Relaxed point defects in Li3Ga3SiTe4Se4 (P2)

Each is one defect in a periodic cell, named by the atoms that it adds and removes. Nearby atoms may have rearranged, and its site needn't be the most stable one. Unless it was free, the lattice is the bulk crystal's, which may come from another functional.

Te in place of one Ga atom (Ga11Li12Se16Si4Te17, charge +2, atomic moments summing to 0.6 μB), loosely relaxed in r2SCAN+rVV10:
60
Lattice="0.0727 10.7185 6.2518 -0.0727 10.7185 -6.2518 -11.8939 0 6.2525" pbc="T T T"
Li -0.127 10.729 -6.206
Se -1.582 9.562 -4.463
Ga -0.035 8.249 -3.128
Ga -3.057 10.906 -3.092
Se -4.562 9.598 -1.72
Te -1.517 12.372 -1.574
Te -1.412 6.809 -1.464
Se -4.154 15.063 -1.144
Si -2.954 2.849 -0.047
Ga -5.984 5.368 0
Li -8.87 8.381 0.042
Li -3.095 8.378 -0.044
Li -5.982 10.777 0
Ga -0.095 15.984 0.028
Si -2.914 13.571 0.135
Se -7.813 15.06 1.141
Se -1.431 3.9 1.288
Se -1.406 14.58 1.502
Te -4.458 6.713 1.606
Se -1.668 9.711 1.628
Te -10.449 12.368 1.571
Te -4.629 12.508 1.609
Te -4.468 1.733 1.652
Se -7.403 9.598 1.719
Te -4.443 17.53 1.651
Li -3.491 4.369 2.664
Li -9.01 5.11 3.039
Ga -5.945 8.248 3.085
Te 0.036 8.193 3.124
Ga -8.908 10.905 3.091
Ga -3.137 10.975 3.135
Li -2.883 15.829 3.21
Ga -5.949 18.966 3.166
Li -8.399 15.086 3.587
Se -10.384 9.562 4.462
Se -4.489 9.56 4.513
Te -7.265 1.786 4.641
Te -1.785 6.33 4.57
Te -7.45 6.811 4.599
Te -1.462 12.306 4.58
Te -7.427 12.45 4.601
Te -7.435 17.432 4.645
Se -10.487 3.859 4.746
Se -4.391 14.701 4.922
Se -10.461 14.619 4.96
Si -8.981 2.85 6.114
Ga -11.796 5.264 6.221
Li -2.902 8.386 6.205
Li -11.843 10.73 6.203
Ga -5.91 5.589 6.251
Li -8.919 8.385 6.296
Li -5.91 10.816 6.252
Si -8.941 13.568 6.298
Se -7.43 14.7 7.581
Te -10.479 17.528 7.713
Te -10.032 6.326 7.931
Te -10.36 12.304 7.921
Se -7.333 9.559 7.989
Ga -8.686 10.973 9.367
Se -10.158 9.707 10.872

Te in place of one Si atom (Ga12Li12Se16Si3Te17, charge +2), loosely relaxed in r2SCAN+rVV10:
60
Lattice="0.0727 10.7185 6.2518 -0.0727 10.7185 -6.2518 -11.8939 0 6.2525" pbc="T T T"
Se -1.548 9.406 -4.482
Ga -3.025 10.747 -3.149
Ga -0.06 8.117 -3.042
Se -4.5 9.424 -1.789
Te -1.33 12.193 -1.739
Te -1.584 6.629 -1.561
Se -4.278 14.731 -1.489
Te -1.412 17.658 -1.465
Li -6.017 10.656 -0.138
Si -2.786 13.644 -0.147
Li -8.977 8.43 0.005
Li -2.876 8.497 0.005
Te -8.975 13.277 0.024
Si -3.187 2.916 0.118
Li -11.952 10.683 0.135
Ga -0.143 5.357 0.163
Te -4.277 12.254 1.325
Se -7.252 14.645 1.302
Se -1.38 14.655 1.299
Se -1.709 4.014 1.474
Te -4.577 6.953 1.456
Te -4.395 17.357 1.558
Te -4.627 1.49 1.71
Te -10.373 6.762 1.68
Se -1.36 9.568 1.835
Se -7.633 9.758 1.757
Te -10.936 12.461 2.108
Ga -6.107 8.317 3.034
Ga -5.923 18.843 3.042
Li -8.999 4.884 3.136
Li -2.96 5.496 3.117
Ga -2.945 10.873 3.123
Li -8.865 15.608 3.124
Li -2.955 15.565 3.123
Ga -9.17 10.88 3.312
Te -7.002 1.745 4.213
Se -4.546 9.581 4.405
Te -7.414 6.646 4.58
Te -7.503 12.42 4.577
Te -7.5 17.488 4.581
Se -10.474 9.387 4.663
Te -1.601 12.293 4.87
Se -4.534 14.653 4.936
Se -10.601 3.92 4.97
Se -10.417 14.762 4.966
Ga -5.758 5.361 6.09
Li -6.01 10.731 6.133
Li -3.036 8.495 6.231
Ga -5.972 16.177 6.187
Li -8.895 8.176 6.261
Si -8.901 13.652 6.258
Ga -11.828 16.185 6.315
Li -11.782 10.728 6.376
Se -7.379 14.756 7.545
Te -10.385 6.641 7.93
Se -7.334 9.409 7.858
Te -10.308 12.425 7.938
Ga -8.66 10.878 9.22
Ga -11.702 8.306 9.469
Se -10.192 9.746 10.76

Te in place of one Si atom (Ga12Li12Se16Si3Te17, charge +1, atomic moments summing to 0.6 μB), relaxed in r2SCAN+rVV10:
60
Lattice="0.0727 10.7185 6.2518 -0.0727 10.7185 -6.2518 -11.8939 0 6.2525" pbc="T T T"
Se -1.533 9.466 -4.471
Ga -0.056 8.147 -3.062
Ga -3.025 10.804 -3.128
Se -4.517 9.466 -1.785
Te -1.589 6.686 -1.565
Te -1.452 12.255 -1.634
Se -4.354 14.703 -1.417
Li -5.991 10.703 -0.101
Si -3.08 2.859 0.043
Li -8.979 8.4 0.002
Li -2.918 8.502 -0.001
Te -8.97 13.313 0.005
Si -2.906 13.576 -0.047
Ga -0.125 5.38 0.114
Li -11.961 10.717 0.099
Se -1.438 14.642 1.324
Se -7.292 14.71 1.342
Se -1.632 3.985 1.413
Te -4.534 6.888 1.49
Te -4.419 12.316 1.518
Te -4.528 1.535 1.632
Te -10.417 6.74 1.649
Te -4.39 17.407 1.565
Se -7.587 9.689 1.747
Se -1.393 9.557 1.814
Te -10.85 12.411 2.033
Ga -6.059 8.29 3.049
Li -8.968 4.931 3.123
Li -2.958 5.34 3.123
Ga -2.956 10.869 3.124
Li -2.953 15.62 3.125
Li -8.906 15.655 3.133
Ga -5.925 18.868 3.061
Ga -9.115 10.871 3.257
Te -7.027 1.687 4.223
Se -4.516 9.556 4.437
Te -7.413 6.678 4.605
Se -10.465 9.423 4.628
Te -7.477 12.394 4.589
Te -7.459 17.465 4.607
Te -1.494 12.322 4.726
Te -1.378 6.882 4.758
Se -10.578 3.983 4.916
Se -4.474 14.648 4.924
Se -10.417 14.73 4.961
Ga -5.781 5.383 6.138
Li -2.988 8.501 6.248
Li -5.965 10.73 6.167
Ga -5.928 16.126 6.201
Li -8.901 8.234 6.252
Li -11.838 10.731 6.337
Si -8.9 13.622 6.253
Ga -11.876 16.123 6.303
Se -7.383 14.73 7.545
Te -10.389 6.678 7.9
Se -7.341 9.425 7.877
Te -10.326 12.394 7.915
Ga -8.694 10.87 9.251
Ga -11.747 8.288 9.455
Se -10.223 9.69 10.758

Li in place of one Se atom (Ga12Li13Se15Si4Te16, charge +1), relaxed in r2SCAN+rVV10:
60
Lattice="0.0727 10.7185 6.2518 -0.0727 10.7185 -6.2518 -11.8939 0 6.2525" pbc="T T T"
Se -1.535 9.538 -4.556
Ga -3.036 10.836 -3.168
Li -0.19 14.015 -3.226
Se -4.524 9.524 -1.781
Te -1.49 6.791 -1.585
Te -1.438 12.201 -1.529
Te -1.102 17.098 -1.484
Se -4.364 14.635 -1.335
Si -3.065 2.885 0.018
Li -2.992 8.443 0.02
Li -5.946 10.756 0.002
Si -2.867 13.584 0.047
Ga -5.863 16.038 -0.021
Ga -6.1 5.379 0.085
Li -8.877 8.582 0.08
Se -7.375 14.562 1.212
Se -1.63 4.217 1.25
Te -10.51 12.295 1.437
Se -1.364 14.676 1.35
Te -10.297 6.825 1.632
Te -4.562 6.851 1.592
Te -4.359 12.316 1.62
Te -4.483 1.72 1.708
Te -4.411 17.368 1.657
Se -1.432 9.36 1.905
Se -7.406 9.762 1.915
Ga -11.924 8.218 3.079
Li -8.565 15.534 3.145
Ga -5.951 18.913 3.073
Li -8.85 5.205 3.244
Li -3.005 5.251 3.177
Ga -5.936 8.335 3.226
Ga -2.875 10.843 3.199
Ga -9.059 10.989 3.191
Li -2.899 15.636 3.221
Se -10.446 9.534 4.52
Te -7.388 1.604 4.574
Se -4.403 9.608 4.629
Te -7.923 12.85 4.635
Te -1.436 12.463 4.665
Te -7.482 17.506 4.695
Te -7.333 6.795 4.773
Se -10.385 3.972 4.854
Se -4.531 14.682 4.981
Si -8.872 2.854 6.145
Li 0.01 10.651 6.112
Li -6.021 11.06 6.146
Ga -11.806 5.42 6.188
Li -2.811 8.179 6.208
Li -8.9 8.384 6.3
Li -11.884 10.543 6.393
Si -9.394 13.95 6.436
Ga -11.347 15.707 6.372
Se -7.565 14.707 7.651
Te -10.23 6.572 7.892
Se -7.32 9.58 7.918
Te -10.537 12.31 7.983
Ga -8.837 10.858 9.307
Ga -11.718 8.055 9.446
Se -10.292 9.524 10.734

Li in place of one Se atom (Ga12Li13Se15Si4Te16, charge +3), relaxed in r2SCAN+rVV10:
60
Lattice="0.0727 10.7185 6.2518 -0.0727 10.7185 -6.2518 -11.8939 0 6.2525" pbc="T T T"
Li -0.086 10.867 -6.13
Se -1.563 9.52 -4.574
Ga -0.164 8.129 -3.242
Ga -2.953 10.876 -3.156
Se -4.454 9.63 -1.669
Te -1.461 12.396 -1.673
Te -1.547 6.676 -1.552
Te -1.409 17.466 -1.579
Se -4.55 14.672 -1.349
Si -2.982 13.59 -0.075
Li -6.031 10.781 0.041
Si -2.944 2.877 0.125
Ga -6.006 5.321 0.114
Li -8.904 8.417 0.135
Li -2.923 8.442 0.06
Ga -5.91 16.054 0.116
Ga -0.049 5.427 0.195
Si -8.89 13.694 0.191
Se -1.493 14.724 1.224
Se -1.467 3.98 1.483
Se -7.361 14.713 1.522
Te -4.472 1.548 1.599
Te -4.455 6.77 1.608
Te -4.411 12.373 1.593
Te -4.215 17.388 1.587
Te -10.383 6.657 1.659
Se -7.418 9.594 1.81
Se -1.369 9.593 1.751
Te -10.392 12.46 1.776
Ga -5.86 8.31 3.142
Ga -2.829 10.935 3.085
Li -8.944 15.864 3.123
Li -2.978 5.096 3.203
Ga -8.951 10.821 3.188
Li -2.839 15.492 3.211
Li -8.674 4.99 3.258
Ga -5.361 18.513 3.521
Se -10.571 9.44 4.411
Se -4.377 9.697 4.466
Te -7.448 1.79 4.663
Te -1.383 12.509 4.651
Te -7.367 17.479 4.71
Li -10.086 6.863 4.807
Te -7.29 6.926 4.864
Se -10.258 14.61 4.943
Li -5.114 12.082 5.03
Se -4.429 14.646 5.025
Se -10.315 4.133 5.121
Te -7.707 11.604 5.378
Li -2.909 8.481 6.152
Li -8.701 8.974 6.209
Li -11.886 10.746 6.215
Ga -11.782 16.043 6.219
Si -8.951 13.528 6.452
Se -7.345 14.578 7.679
Te -10.263 6.956 7.817
Te -10.69 12.554 8.009
Ga -11.832 8.292 9.413
Ga -9.425 11.398 9.861
Se -10.372 9.555 10.938

Li in place of one Se atom (Ga12Li13Se15Si4Te16, charge -1), relaxed in r2SCAN+rVV10:
60
Lattice="0.0727 10.7185 6.2518 -0.0727 10.7185 -6.2518 -11.8939 0 6.2525" pbc="T T T"
Se -1.467 9.568 -4.443
Ga -2.995 10.878 -3.126
Se -4.539 9.561 -1.771
Te -1.45 6.816 -1.51
Te -1.544 12.298 -1.462
Se -4.513 14.655 -1.33
Si -2.992 2.869 0.009
Ga -5.958 5.362 0.036
Li -9.093 8.381 -0.014
Li -2.987 8.491 0.006
Li -6.002 10.718 -0.012
Li -11.953 10.783 0.046
Si -3.04 13.642 0.112
Se -1.612 14.826 1.325
Se -1.506 3.957 1.376
Se -7.463 14.761 1.352
Te -4.467 1.627 1.632
Te -4.414 6.761 1.568
Te -4.549 12.353 1.64
Te -4.495 17.545 1.578
Se -7.448 9.448 1.671
Se -1.453 9.618 1.729
Te -10.376 12.403 1.765
Li -8.961 4.969 2.965
Ga -11.809 8.146 3.092
Ga -5.938 8.183 3.095
Ga -2.977 10.9 3.115
Ga -6.021 18.959 3.125
Li -2.924 5.153 3.216
Ga -0.084 8.239 3.193
Ga -8.761 10.813 3.161
Li -2.929 15.874 3.168
Li -8.866 15.59 3.362
Li -11.12 13.816 4.254
Se -10.361 9.538 4.492
Se -4.45 9.525 4.461
Te -7.448 6.717 4.619
Te -7.163 12.182 4.609
Te -1.437 12.368 4.643
Te -7.475 1.653 4.661
Te -7.434 17.468 4.715
Te -1.568 6.921 4.776
Se -4.363 14.736 4.926
Se -10.399 3.991 4.983
Si -8.822 13.726 5.828
Ga -11.806 15.789 5.825
Ga -5.889 5.399 6.219
Si -8.883 2.922 6.302
Ga -11.884 5.375 6.333
Li -8.934 8.323 6.319
Li -2.944 8.58 6.325
Li -5.858 10.602 6.317
Li -11.79 10.698 6.298
Se -7.353 14.607 7.454
Te -10.306 12.528 7.648
Te -10.46 17.348 7.709
Te -10.403 6.661 8.04
Se -7.44 9.583 8.023
Ga -8.976 11.002 9.299
Se -10.403 9.63 10.714

Li in place of one Se atom (Ga12Li13Se15Si4Te16, charge +2, atomic moments summing to 0.6 μB), relaxed in r2SCAN+rVV10:
60
Lattice="0.0727 10.7185 6.2518 -0.0727 10.7185 -6.2518 -11.8939 0 6.2525" pbc="T T T"
Se -1.538 9.543 -4.568
Ga -0.046 8.217 -3.186
Ga -3.047 10.834 -3.184
Li -0.184 14.113 -3.225
Se -4.536 9.537 -1.783
Te -1.508 6.78 -1.613
Te -1.415 12.201 -1.572
Te -1.095 17.04 -1.513
Se -4.331 14.634 -1.287
Si -3.089 2.88 0.011
Li -2.994 8.439 0.01
Li -5.943 10.774 0.003
Si -2.833 13.531 0.043
Ga -5.858 16.033 0.012
Ga -6.094 5.399 0.068
Li -8.833 8.607 0.083
Li -0.048 10.491 0.086
Se -1.656 4.22 1.228
Se -7.366 14.556 1.243
Se -1.268 14.638 1.347
Te -10.517 12.336 1.46
Te -10.279 6.858 1.621
Te -4.563 6.859 1.582
Te -4.329 12.308 1.631
Te -4.503 1.728 1.714
Te -4.4 17.379 1.669
Se -1.431 9.342 1.913
Se -7.391 9.782 1.928
Li -3.051 5.217 3.149
Ga -5.969 18.921 3.087
Ga -5.933 8.328 3.23
Ga -2.868 10.821 3.219
Ga -9.074 10.979 3.187
Li -8.609 15.505 3.168
Li -2.884 15.575 3.236
Li -8.842 5.226 3.251
Se -10.444 9.508 4.511
Te -7.391 1.654 4.571
Se -4.394 9.588 4.638
Te -1.44 12.47 4.664
Te -7.918 12.802 4.683
Te -7.502 17.502 4.687
Se -10.377 3.98 4.841
Te -7.316 6.787 4.787
Se -4.556 14.671 4.969
Li 0.009 10.688 6.143
Si -8.873 2.877 6.167
Ga -11.835 5.415 6.17
Li -2.805 8.183 6.205
Li -6 11.01 6.176
Li -8.916 8.363 6.304
Ga -11.287 15.762 6.335
Si -9.361 14.035 6.402
Se -7.553 14.73 7.655
Te -10.244 6.538 7.89
Se -7.381 9.596 7.942
Te -10.544 12.316 7.869
Ga -11.712 8.047 9.442
Ga -8.859 10.87 9.39
Se -10.32 9.526 10.763

Li in place of one Te atom (Ga12Li13Se16Si4Te15, charge +1), relaxed in r2SCAN+rVV10:
60
Lattice="0.0727 10.7185 6.2518 -0.0727 10.7185 -6.2518 -11.8939 0 6.2525" pbc="T T T"
Se -1.488 9.502 -4.632
Ga -2.996 10.779 -3.228
Li -0.092 13.714 -3.104
Se -4.41 9.405 -1.86
Te -1.289 6.748 -1.594
Te -1.576 12.136 -1.481
Se -4.534 14.633 -1.354
Li -5.827 10.598 -0.144
Si -2.975 2.853 0.006
Li -8.981 8.321 -0.002
Li -2.887 8.347 -0.015
Si -3.05 13.565 0.008
Ga -0.009 16.088 0.015
Si -8.851 13.144 0.503
Se -1.498 14.64 1.291
Se -1.562 4.097 1.384
Te -4.517 6.785 1.545
Se -7.406 14.632 1.491
Te -4.486 17.42 1.484
Te -4.449 1.642 1.63
Te -10.347 6.574 1.632
Se -7.42 9.591 1.569
Te -4.513 12.3 1.592
Se -1.443 9.548 1.781
Ga -8.866 11.311 2.526
Ga -11.786 8.258 3.007
Ga -5.929 18.905 3.035
Ga -6.077 8.203 3.071
Ga -3.012 10.838 3.123
Li -2.878 15.845 3.116
Li -8.882 15.928 3.074
Li -3.103 5.136 3.163
Li -9.022 4.479 3.339
Se -10.373 9.937 4.043
Se -4.537 9.504 4.46
Te -7.411 12.398 4.47
Te -7.559 6.644 4.592
Te -1.399 6.731 4.625
Te -1.457 12.377 4.584
Te -7.383 17.491 4.642
Te -7.406 1.608 4.749
Se -10.36 14.769 4.848
Se -4.343 14.706 4.911
Se -10.423 3.467 5.447
Li -8.86 8.691 5.945
Li 0.002 10.703 6.103
Si -8.869 13.53 6.137
Ga -6.002 5.31 6.221
Li -2.967 8.388 6.157
Li -11.758 10.579 6.245
Li -5.915 10.799 6.192
Ga -5.894 16.061 6.205
Ga -11.744 5.324 6.328
Se -7.418 14.644 7.486
Te -10.252 6.922 7.731
Te -10.352 12.37 7.832
Se -7.344 9.59 7.971
Ga -11.808 8.226 9.363
Ga -8.81 10.891 9.393
Se -10.312 9.55 10.761

Li in place of one Te atom (Ga12Li13Se16Si4Te15, charge +3), loosely relaxed in r2SCAN+rVV10:
60
Lattice="0.0727 10.7185 6.2518 -0.0727 10.7185 -6.2518 -11.8939 0 6.2525" pbc="T T T"
Se -1.426 9.6 -4.511
Ga -0.037 8.134 -3.177
Ga -3.038 10.818 -3.162
Li -0.211 13.892 -2.972
Se -4.546 9.528 -1.8
Te -1.521 6.73 -1.602
Te -1.547 12.106 -1.446
Se -4.417 14.622 -1.342
Li -8.991 8.313 -0.087
Si -2.986 2.801 -0.015
Li -2.961 8.483 -0.05
Li -5.931 10.686 0.045
Ga -5.807 16.12 -0.046
Ga -0.053 16.09 0.033
Si -2.981 13.541 0.058
Se -7.44 14.674 1.238
Se -1.486 4.009 1.292
Se -1.446 14.613 1.354
Te -4.423 6.743 1.469
Te -10.419 6.698 1.572
Te -4.359 17.487 1.567
Te -4.449 1.669 1.655
Se -7.491 9.432 1.729
Te -4.494 12.342 1.652
Se -1.475 9.493 1.802
Li -9.033 4.84 3.035
Li -3.02 5.084 3.081
Ga -5.9 8.095 3.078
Ga -2.997 10.815 3.138
Li -2.939 15.696 3.114
Li -8.856 15.795 3.063
Ga -5.93 18.92 3.052
Ga -8.68 10.453 3.474
Te -7.448 12.452 4.421
Te -7.269 1.585 4.481
Se -4.515 9.498 4.49
Te -7.387 6.588 4.593
Se -10.47 9.461 4.561
Te -1.442 12.307 4.621
Te -7.39 17.444 4.593
Te -1.457 6.734 4.668
Se -4.39 14.624 4.906
Se -10.348 14.814 4.891
Se -10.517 3.711 4.991
Si -8.498 3.248 5.736
Li 0.069 10.676 6.141
Ga -11.866 5.432 6.249
Li -8.812 8.268 6.235
Li -2.882 8.497 6.228
Li -5.885 10.836 6.184
Si -8.905 13.558 6.182
Ga -5.885 16.054 6.182
Li -11.837 10.602 6.411
Se -7.391 14.635 7.487
Te -10.385 12.389 7.824
Te -10.341 6.738 7.852
Se -7.329 9.537 7.889
Ga -8.835 10.855 9.229
Ga -11.84 8.208 9.413
Se -10.277 9.574 10.705

Li in place of one Te atom (Ga12Li13Se16Si4Te15, charge -1), relaxed in r2SCAN+rVV10:
60
Lattice="0.0727 10.7185 6.2518 -0.0727 10.7185 -6.2518 -11.8939 0 6.2525" pbc="T T T"
Se -1.433 9.573 -4.49
Ga -0.066 8.123 -3.053
Ga -2.994 10.832 -3.133
Se -4.523 9.577 -1.748
Te -1.665 6.7 -1.595
Te -1.445 12.249 -1.585
Se -4.426 14.628 -1.34
Ga -0.007 5.4 -0.097
Si -2.897 2.752 0.023
Li -8.882 8.421 0.003
Li -3.031 8.417 0.021
Li -6.047 10.782 0.005
Si -2.93 13.554 -0.006
Ga -5.968 16.034 -0.011
Li -11.564 10.828 0.28
Se -1.344 3.874 1.338
Se -7.471 14.681 1.287
Se -1.421 14.651 1.306
Te -10.462 6.743 1.541
Te -4.413 17.48 1.537
Te -4.447 1.606 1.623
Te -4.44 6.673 1.589
Te -4.41 12.365 1.635
Se -7.443 9.585 1.738
Se -1.455 9.506 1.765
Li -10.995 13.297 2.442
Ga -9.543 10.853 2.698
Li -8.873 5.03 3.041
Li -2.898 4.962 3.104
Ga -5.975 8.234 3.059
Li -2.986 15.668 3.061
Li -8.767 15.82 3.098
Ga -5.897 18.942 3.094
Ga -2.908 10.853 3.155
Te -7.666 12.226 4.382
Se -4.445 9.542 4.476
Te -7.375 6.719 4.636
Se -10.449 9.334 4.564
Te -1.484 6.746 4.665
Te -1.309 12.235 4.714
Te -7.329 17.461 4.677
Te -7.617 1.697 4.798
Se -10.41 4.124 4.821
Se -10.372 14.726 4.81
Se -4.333 14.556 4.941
Li -5.996 10.822 6.111
Si -8.888 13.486 6.108
Li -2.874 8.507 6.247
Ga -5.846 15.989 6.23
Ga -11.887 16.082 6.199
Li -8.846 8.353 6.277
Li -11.824 10.573 6.262
Si -9.249 2.903 6.464
Se -7.407 14.591 7.47
Te -10.37 12.335 7.802
Te -10.4 6.713 7.851
Se -7.333 9.579 8.008
Ga -11.844 8.197 9.408
Ga -8.837 10.913 9.393
Se -10.338 9.541 10.753

Li in place of one Te atom (Ga12Li13Se16Si4Te15, charge -3), relaxed in r2SCAN+rVV10:
60
Lattice="0.0727 10.7185 6.2518 -0.0727 10.7185 -6.2518 -11.8939 0 6.2525" pbc="T T T"
Se -1.561 9.699 -4.493
Ga -0.185 8.209 -3.081
Ga -3.207 10.932 -3.091
Te -1.67 6.618 -1.655
Se -4.559 9.506 -1.666
Te -1.509 12.254 -1.567
Se -4.429 14.727 -1.271
Ga -0.036 5.285 -0.115
Li -3.04 8.275 -0.02
Li -6.008 10.803 0.047
Si -2.935 13.6 0.017
Li -8.821 8.476 0.058
Ga -5.978 16.086 0.06
Se -1.296 3.715 1.241
Se -7.468 14.67 1.3
Se -1.435 14.757 1.28
Te -4.427 6.66 1.638
Se -1.451 9.377 1.641
Te -4.445 17.503 1.628
Te -4.331 12.356 1.671
Se -7.372 9.604 1.806
Te -4.738 1.834 2.031
Li -11.121 13.259 2.301
Ga -9.491 10.926 2.724
Li -2.901 4.742 2.959
Li -8.859 5.26 3.005
Ga -5.811 8.342 3.137
Ga -2.638 10.907 3.117
Li -3.087 15.52 3.133
Li -8.788 15.797 3.113
Ga -5.987 18.98 3.134
Te -0.88 12.372 4.232
Te -7.618 12.214 4.435
Se -4.301 9.717 4.524
Te -1.512 6.697 4.559
Se -10.53 9.379 4.551
Te -7.295 6.839 4.678
Te -7.392 17.476 4.705
Te -7.613 1.652 4.799
Se -10.295 4.2 4.785
Se -10.389 14.696 4.802
Se -4.362 14.481 5.048
Si -8.889 13.472 6.142
Ga -11.888 16.113 6.128
Li -11.76 0.035 6.168
Li -2.872 8.449 6.242
Ga -5.823 15.986 6.211
Li -8.902 8.391 6.259
Li -11.841 10.643 6.301
Li -5.875 11.01 6.27
Si -2.881 13.05 6.254
Si -9.235 2.899 6.434
Se -7.471 14.699 7.474
Te -10.473 17.585 7.745
Te -10.38 6.651 7.787
Te -10.46 12.437 7.894
Se -7.383 9.613 7.989
Ga -11.833 8.131 9.318
Ga -8.911 10.927 9.389
Se -10.29 9.399 10.707

Li in place of one Te atom (Ga12Li13Se16Si4Te15, charge +2, atomic moments summing to 0.6 μB), loosely relaxed in r2SCAN+rVV10:
60
Lattice="0.0727 10.7185 6.2518 -0.0727 10.7185 -6.2518 -11.8939 0 6.2525" pbc="T T T"
Se -1.377 9.652 -4.499
Ga -0.039 8.113 -3.177
Ga -3.031 10.842 -3.147
Li -0.149 13.833 -3.086
Se -4.534 9.557 -1.776
Te -1.52 6.717 -1.592
Te -1.494 12.123 -1.462
Se -4.365 14.664 -1.292
Li -9.013 8.337 -0.077
Si -3.013 2.823 0.007
Li -2.966 8.471 -0.035
Li -6.013 10.796 0.008
Ga -0.025 16.122 -0.004
Si -2.931 13.547 0.059
Ga -5.809 16.087 0.082
Se -1.569 4.077 1.318
Se -7.347 14.594 1.283
Se -1.415 14.656 1.345
Te -4.466 6.781 1.501
Te -10.389 6.653 1.61
Te -4.451 12.342 1.641
Te -4.328 17.569 1.562
Te -4.469 1.678 1.674
Se -7.509 9.457 1.714
Se -1.457 9.503 1.795
Li -9.587 4.322 2.909
Li -8.763 15.796 3.01
Li -3.041 5.156 3.129
Ga -5.975 8.089 3.148
Ga -2.984 10.817 3.149
Li -2.968 15.706 3.106
Ga -5.919 18.962 3.062
Ga -8.682 10.43 3.486
Te -7.266 1.671 4.441
Te -7.442 12.426 4.425
Te -7.436 6.29 4.531
Se -4.514 9.519 4.497
Se -10.424 9.37 4.597
Te -1.458 12.346 4.627
Te -7.386 17.484 4.598
Te -1.437 6.797 4.675
Se -10.34 14.824 4.834
Se -4.429 14.634 4.919
Se -10.567 3.462 5.27
Si -8.314 3.722 5.514
Si -8.901 13.573 6.145
Ga -11.844 5.339 6.206
Li -8.729 8.103 6.208
Li -2.851 8.573 6.231
Li -5.886 10.816 6.218
Ga -5.905 16.085 6.203
Li -11.811 10.577 6.388
Se -7.459 14.689 7.484
Te -10.356 6.69 7.837
Te -10.37 12.392 7.802
Se -7.352 9.519 7.882
Ga -8.777 10.907 9.273
Ga -11.807 8.217 9.384
Se -10.275 9.594 10.688
Li -11.778 10.754 12.379

Li in place of one Ga atom (Ga11Li13Se16Si4Te16, charge -1, atomic moments summing to 0.6 μB), relaxed in r2SCAN+rVV10:
60
Lattice="0.0727 10.7185 6.2518 -0.0727 10.7185 -6.2518 -11.8939 0 6.2525" pbc="T T T"
Se -1.536 9.58 -4.481
Ga -0.056 8.252 -3.084
Ga -3.096 10.86 -3.125
Se -4.504 9.441 -1.747
Te -1.56 12.296 -1.57
Te -1.257 6.883 -1.254
Se -4.481 14.686 -1.326
Li 0 0.049 -0.001
Li -0.002 4.756 -0.002
Li -8.995 8.419 -0.024
Li -5.904 10.612 0.04
Li 0 10.659 -0.001
Si -3.008 13.576 0.024
Ga -5.932 16.082 0.032
Ga -0.001 16.062 -0.001
Li -2.96 8.499 0.06
Si -3.099 2.845 0.164
Se -7.475 14.704 1.282
Se -1.487 14.67 1.344
Se -1.684 3.87 1.506
Te -4.512 6.789 1.53
Te -10.392 12.427 1.51
Te -4.639 1.492 1.615
Te -10.486 6.769 1.591
Te -4.516 12.382 1.643
Te -4.385 17.419 1.643
Se -7.451 9.54 1.741
Se -1.501 9.645 1.825
Li -9.145 15.802 2.9
Li -8.873 5.125 3.113
Li -3.022 5.125 3.137
Ga -5.948 8.233 3.125
Ga -8.918 10.96 3.056
Ga -5.948 18.861 3.125
Ga -2.977 10.961 3.196
Li -2.75 15.803 3.351
Se -10.394 9.644 4.426
Se -4.444 9.54 4.509
Te -7.257 1.494 4.634
Te -7.377 12.383 4.608
Te -7.509 17.419 4.608
Se -10.211 3.871 4.745
Te -7.383 6.788 4.72
Te -1.409 6.77 4.659
Te -1.5 12.429 4.74
Se -10.408 14.67 4.908
Se -4.419 14.705 4.969
Si -8.796 2.846 6.086
Li -8.936 8.498 6.191
Li -5.992 10.61 6.21
Si -8.887 13.575 6.226
Ga -5.963 16.083 6.218
Li -2.9 8.42 6.275
Te -10.639 6.883 7.505
Se -7.414 14.685 7.576
Te -10.336 12.297 7.821
Se -7.391 9.441 7.997
Ga -11.839 8.252 9.334
Ga -8.799 10.861 9.375
Se -10.358 9.58 10.732

Li in place of one Si atom (Ga12Li13Se16Si3Te16, charge -3), relaxed in r2SCAN+rVV10:
60
Lattice="0.0727 10.7185 6.2518 -0.0727 10.7185 -6.2518 -11.8939 0 6.2525" pbc="T T T"
Se -1.562 9.577 -4.517
Ga -0.113 8.217 -3.107
Ga -3.027 10.927 -3.127
Se -4.493 9.579 -1.736
Te -1.442 12.412 -1.665
Te -1.643 6.828 -1.557
Se -4.408 14.735 -1.253
Ga -0.018 5.291 -0.204
Li -6.106 10.797 -0.082
Si -3.044 2.835 -0.01
Li -8.975 8.523 -0.001
Si -2.94 13.555 0.008
Li -3.033 8.479 0.051
Li -11.843 10.799 0.082
Ga -5.965 16.007 0.204
Se -1.576 4.017 1.25
Se -1.436 14.639 1.37
Se -7.251 14.643 1.508
Te -10.465 6.815 1.586
Te -4.5 6.754 1.577
Te -4.442 12.288 1.585
Te -4.34 17.546 1.556
Te -4.542 1.695 1.666
Se -1.429 9.513 1.767
Se -7.483 9.602 1.813
Te -10.58 12.389 1.796
Li -8.833 15.704 3.029
Li -2.956 5.038 3.125
Ga -6.038 8.187 3.135
Ga -2.953 10.828 3.126
Li -2.955 15.766 3.126
Ga -5.87 18.936 3.106
Li -9.047 4.988 3.219
Ga -9.128 10.897 3.159
Te -7.297 1.672 4.46
Se -4.479 9.512 4.484
Se -10.441 9.391 4.577
Se -10.623 3.927 4.745
Te -7.368 6.618 4.703
Te -1.409 6.751 4.672
Te -7.453 12.273 4.671
Te -1.465 12.292 4.664
Te -7.412 17.534 4.666
Se -4.475 14.64 4.882
Se -10.355 14.736 4.936
Li -2.877 8.476 6.2
Li -11.887 10.694 6.211
Ga -5.936 16.075 6.218
Li -8.906 2.941 6.253
Li -8.9 8.22 6.25
Li -5.914 10.693 6.293
Si -8.901 13.557 6.253
Ga -11.869 16.074 6.286
Se -7.448 14.736 7.57
Te -10.433 6.621 7.8
Te -10.349 12.274 7.835
Se -7.362 9.392 7.926
Ga -8.675 10.898 9.347
Ga -11.766 8.187 9.368
Se -10.321 9.602 10.69
